Relaxed structures: F-43m ZnTe(100) on C2/m Ga2O3(100)

2 cells of ZnTe(100) on 2 of Ga2O3(100), with [001] along [001]; the film is strained by −0.1% and −4.6% in the plane and +2.7% along its normal. The learned potential PET-MAD placed the film on the substrate, for up to three pairs of terminations. DFT then relaxed up to 6 Å on each side of the interface, with the rest of the substrate held and the rest of the film rigid, and the same atoms of each slab alone.

The interface (32 Ga, 48 O, 12 Te and 12 Zn atoms), relaxed in r2SCAN+rVV10:
104
Lattice="0 5.807 0 -6.0793 0 0 0 0 53.76" pbc="T T F"
O -4.562 1.219 6.609
O -1.522 1.219 6.609
O -4.56 4.522 6.628
O -1.52 4.522 6.628
Ga -3.042 5.777 6.886
Ga -0.002 5.777 6.886
Ga -4.56 2.866 7.487
Ga -1.52 2.866 7.487
O -3.04 2.854 8.549
O 0 2.854 8.549
O -3.04 5.8 8.777
O 0 5.8 8.777
Ga -4.559 5.769 9.791
Ga -1.52 5.769 9.791
Ga -3.042 2.958 10.497
Ga -0.002 2.958 10.497
O -4.561 4.153 10.632
O -1.522 4.153 10.632
O -4.561 1.573 10.702
O -1.521 1.573 10.702
O -3.04 2.749 12.521
O 0 2.749 12.521
O -3.04 0.141 12.609
O 0 0.141 12.609
Ga -4.559 1.353 12.689
Ga -1.52 1.353 12.689
Ga -3.04 4.341 13.497
Ga 0 4.341 13.497
O -4.559 4.299 14.535
O -1.52 4.299 14.535
O -4.559 1.485 14.619
O -1.52 1.485 14.619
Ga -3.04 1.442 15.658
Ga 0 1.442 15.658
Ga -4.559 4.431 16.466
Ga -1.52 4.431 16.466
O -3.04 5.643 16.546
O 0 5.643 16.546
O -3.04 3.035 16.634
O 0 3.035 16.634
O -4.559 4.206 18.462
O -1.52 4.206 18.462
O -4.559 1.599 18.55
O -1.52 1.599 18.55
Ga -3.04 2.811 18.63
Ga 0 2.811 18.63
Ga -4.559 5.799 19.438
Ga -1.52 5.799 19.438
O -3.04 5.756 20.477
O 0 5.756 20.477
O -3.04 2.943 20.561
O 0 2.943 20.561
Ga -4.559 2.9 21.599
Ga -1.52 2.9 21.599
Ga -3.04 0.081 22.407
Ga 0 0.081 22.407
O -4.559 1.293 22.487
O -1.52 1.293 22.487
O -4.559 4.492 22.575
O -1.52 4.492 22.575
O -6.074 5.668 24.402
O -3.048 5.666 24.393
O -6.074 3.075 24.491
O -3.049 3.079 24.481
Ga -4.562 4.283 24.58
Ga -1.52 4.273 24.573
Ga -6.06 1.463 25.35
Ga -3.066 1.462 25.326
O -1.534 1.417 26.319
O -4.552 1.42 26.4
O -4.556 4.406 26.531
O -1.526 4.4 26.506
Ga -3.032 4.338 27.55
Ga -0.01 4.42 27.566
Ga -1.497 1.508 28.188
Ga -4.603 1.512 28.351
O -3.024 2.694 28.425
O -0.024 2.763 28.377
O -0.038 0.232 28.466
O -3.01 0.13 28.568
Zn -2.962 5.59 30.603
Te -4.658 1.446 31.367
Te -1.275 3.947 31.351
Zn -0.006 5.609 32.924
Zn -2.975 2.777 32.954
Te -1.491 1.271 34.508
Te -4.524 4.204 34.505
Zn -6.042 2.732 36.063
Zn -3.002 5.635 36.063
Te -4.522 1.28 37.626
Te -1.482 4.184 37.626
Zn -3.002 2.732 39.189
Zn -6.042 5.635 39.189
Te -1.482 1.28 40.752
Te -4.522 4.184 40.752
Zn -6.042 2.732 42.315
Zn -3.002 5.635 42.315
Te -4.531 1.294 43.879
Te -1.472 4.17 43.879
Zn -3.003 2.732 45.46
Zn -6.041 5.636 45.454
Te -1.698 1.051 47.087
Zn -6.044 2.74 47.137
Te -4.298 4.417 47.087

The strained slab of F-43m ZnTe(100) alone (12 Te and 12 Zn atoms), relaxed in r2SCAN+rVV10:
24
Lattice="0 5.807 0 -6.0793 0 0 0 0 30.24" pbc="T T F"
Te -4.761 1.521 7.229
Te -1.282 3.961 7.224
Zn -3.022 5.645 7.178
Zn -6.06 5.641 8.846
Zn -3.017 2.738 8.853
Te -1.508 1.272 10.431
Te -4.529 4.203 10.43
Zn -6.059 2.738 11.988
Zn -3.019 5.642 11.988
Te -4.539 1.286 13.55
Te -1.5 4.19 13.55
Zn -3.019 2.738 15.113
Zn -6.059 5.642 15.113
Te -1.5 1.286 16.676
Te -4.539 4.19 16.676
Zn -6.059 2.738 18.239
Zn -3.019 5.642 18.239
Te -4.548 1.3 19.804
Te -1.489 4.177 19.804
Zn -3.02 2.738 21.385
Zn -6.058 5.642 21.379
Te -1.715 1.058 23.012
Te -4.315 4.423 23.012
Zn -6.061 2.747 23.062

The interface (32 Ga, 48 O, 12 Te and 12 Zn atoms), relaxed in r2SCAN+rVV10:
104
Lattice="0 5.807 0 -6.0793 0 0 0 0 57.6" pbc="T T F"
O -4.562 1.219 6.711
O -1.522 1.219 6.711
O -4.56 4.522 6.729
O -1.52 4.522 6.729
Ga -3.042 5.777 6.988
Ga -0.002 5.777 6.988
Ga -4.56 2.866 7.588
Ga -1.52 2.866 7.588
O -3.04 2.854 8.65
O 0 2.854 8.65
O -3.04 5.8 8.878
O 0 5.8 8.878
Ga -4.559 5.769 9.893
Ga -1.52 5.769 9.893
Ga -3.042 2.958 10.599
Ga -0.002 2.958 10.599
O -4.561 4.153 10.734
O -1.522 4.153 10.734
O -4.561 1.573 10.803
O -1.521 1.573 10.803
O -3.04 2.749 12.622
O 0 2.749 12.622
O -3.04 0.141 12.71
O 0 0.141 12.71
Ga -4.559 1.353 12.79
Ga -1.52 1.353 12.79
Ga -3.04 4.341 13.598
Ga 0 4.341 13.598
O -4.559 4.299 14.637
O -1.52 4.299 14.637
O -4.559 1.485 14.721
O -1.52 1.485 14.721
Ga -3.04 1.442 15.759
Ga 0 1.442 15.759
Ga -4.559 4.431 16.567
Ga -1.52 4.431 16.567
O -3.04 5.643 16.647
O 0 5.643 16.647
O -3.04 3.035 16.735
O 0 3.035 16.735
O -4.559 4.206 18.564
O -1.52 4.206 18.564
O -4.559 1.599 18.652
O -1.52 1.599 18.652
Ga -3.04 2.811 18.732
Ga 0 2.811 18.732
Ga -4.559 5.799 19.539
Ga -1.52 5.799 19.539
O -3.04 5.756 20.578
O 0 5.756 20.578
O -3.04 2.943 20.662
O 0 2.943 20.662
Ga -4.559 2.9 21.701
Ga -1.52 2.9 21.701
Ga -3.04 0.081 22.508
Ga 0 0.081 22.508
O -4.559 1.293 22.588
O -1.52 1.293 22.588
O -4.559 4.492 22.676
O -1.52 4.492 22.676
O -3.037 5.666 24.498
O 0 5.665 24.497
O -3.036 3.084 24.569
O 0 3.084 24.569
Ga -4.558 4.279 24.689
Ga -1.518 4.282 24.69
Ga -3.033 1.47 25.415
Ga -0.002 1.469 25.414
O -4.558 1.435 26.421
O -1.517 1.435 26.439
O -4.558 4.383 26.632
O -1.518 4.384 26.638
Ga -6.075 4.369 27.693
Ga -3.039 4.37 27.693
Ga -4.558 1.458 28.309
Ga -1.513 1.451 28.339
O -3.045 2.715 28.546
O -6.068 0.203 28.573
O -3.043 0.202 28.582
O -6.071 2.721 28.563
Te -1.755 1.821 31.598
Zn -2.658 0.491 33.494
Zn -0.393 2.652 33.504
Te -4.591 1.57 34.941
Te -1.536 4.498 35
Zn -3.112 3.061 36.537
Zn -0.023 0.153 36.556
Te -1.566 1.605 38.104
Te -4.605 4.509 38.104
Zn -3.086 0.153 39.666
Zn -0.046 3.057 39.666
Te -4.605 1.605 41.229
Te -1.566 4.509 41.229
Zn -0.046 0.153 42.792
Zn -3.086 3.057 42.792
Te -1.566 1.605 44.355
Te -4.605 4.509 44.355
Zn -3.062 0.16 45.909
Zn -0.072 3.054 45.909
Te -4.604 1.61 47.458
Te -1.562 4.514 47.513
Zn -3.48 3.447 48.931
Zn -5.723 5.582 48.936
Te -4.613 4.498 50.879

The strained slab of F-43m ZnTe(100) alone (12 Te and 12 Zn atoms), relaxed in r2SCAN+rVV10:
24
Lattice="0 5.807 0 -6.0793 0 0 0 0 33.6" pbc="T T F"
Te -1.563 1.603 7.132
Zn -2.676 0.538 9.079
Zn -0.444 2.663 9.079
Te -4.601 1.6 10.515
Te -1.561 4.504 10.572
Zn -0.015 0.143 12.118
Zn -3.105 3.055 12.118
Te -1.56 1.599 13.675
Te -4.599 4.502 13.675
Zn -3.079 0.147 15.238
Zn -0.04 3.051 15.238
Te -4.599 1.599 16.801
Te -1.56 4.502 16.801
Zn -0.04 0.147 18.364
Zn -3.079 3.051 18.364
Te -1.56 1.599 19.927
Te -4.599 4.502 19.927
Zn -3.056 0.153 21.481
Zn -0.066 3.047 21.48
Te -4.598 1.604 23.029
Te -1.556 4.507 23.084
Zn -3.474 3.441 24.503
Zn -5.717 5.575 24.508
Te -4.607 4.492 26.451
